Relaxed crystal structures

CoSn3 (Cmce), no spin, relaxed in r2SCAN+rVV10:
{"group": "Cmce", "cell": {"a": 16.845, "b": 6.202, "c": 6.218}, "sites": [["Co", "8d", 0.0801, 0, 0], ["Sn", "8f", 0, 0.1631, 0.3368], ["Sn", "16g", 0.1651, 0.1866, 0.6878]]}

Zr5Sn3B (P63/mcm), relaxed in r2SCAN+rVV10:
{"group": "P6_3/mcm", "cell": {"a": 8.525, "c": 5.808}, "sites": [["Zr", "4d", "1/3", "2/3", 0], ["Zr", "6g", 0.2305, 0, 0.25], ["Sn", "6g", 0.6014, 0, 0.25], ["B", "2b", 0, 0, 0]]}

Tm2NiSn6 (Cmmm), relaxed in r2SCAN+rVV10:
{"group": "Cmmm", "cell": {"a": 4.291, "b": 22.427, "c": 4.341}, "sites": [["Tm", "4i", 0, 0.1768, 0], ["Ni", "2c", 0.5, 0, 0.5], ["Sn", "4i", 0, 0.4306, 0], ["Sn", "4j", 0, 0.0702, 0.5], ["Sn", "4j", 0, 0.2945, 0.5]]}

MgRuSn4 (I4/mcm), relaxed in r2SCAN+rVV10:
{"group": "I4/mcm", "cell": {"a": 6.744, "c": 11.27}, "sites": [["Mg", "4c", 0, 0, 0], ["Ru", "4a", 0, 0, 0.25], ["Sn", "16l", 0.1547, 0.6547, 0.1393]]}

TmNiSn (Pnma), relaxed in r2SCAN+rVV10:
{"group": "Pnma", "cell": {"a": 6.951, "b": 4.386, "c": 7.561}, "sites": [["Tm", "4c", 0.0128, 0.25, 0.2015], ["Ni", "4c", 0.2964, 0.25, 0.9143], ["Sn", "4c", 0.1892, 0.25, 0.5864]]}

PrSn2 (Cmmm), relaxed in r2SCAN+rVV10:
{"group": "Cmmm", "cell": {"a": 4.477, "b": 16.452, "c": 4.572}, "sites": [["Pr", "4i", 0, 0.3564, 0], ["Sn", "2a", 0, 0, 0], ["Sn", "2c", 0.5, 0, 0.5], ["Sn", "4j", 0, 0.1892, 0.5]]}

Tb3Cu4Sn4 (Immm), relaxed in r2SCAN+rVV10:
{"group": "Immm", "cell": {"a": 4.439, "b": 6.888, "c": 14.602}, "sites": [["Tb", "2a", 0, 0, 0], ["Tb", "4j", 0.5, 0, 0.3682], ["Cu", "8l", 0, 0.3136, 0.3298], ["Sn", "4h", 0, 0.2024, 0.5], ["Sn", "4i", 0, 0, 0.2163]]}

LiMgAuSn (F-43m), relaxed in r2SCAN+rVV10:
{"group": "F-43m", "cell": {"a": 6.598}, "sites": [["Li", "4a", 0, 0, 0], ["Mg", "4c", 0.25, 0.25, 0.25], ["Au", "4b", 0.5, 0.5, 0.5], ["Sn", "4d", 0.75, 0.75, 0.75]]}

TmPd2Sn (Fm-3m), relaxed in r2SCAN+rVV10:
{"group": "Fm-3m", "cell": {"a": 6.649}, "sites": [["Tm", "4a", 0, 0, 0], ["Pd", "8c", 0.25, 0.25, 0.25], ["Sn", "4b", 0.5, 0.5, 0.5]]}

CuAuSn (I4/mmm), relaxed in r2SCAN+rVV10:
{"group": "I4/mmm", "cell": {"a": 4.081, "c": 12.801}, "sites": [["Cu", "4c", 0, 0.5, 0], ["Au", "4e", 0, 0, 0.1315], ["Sn", "4e", 0, 0, 0.345]]}
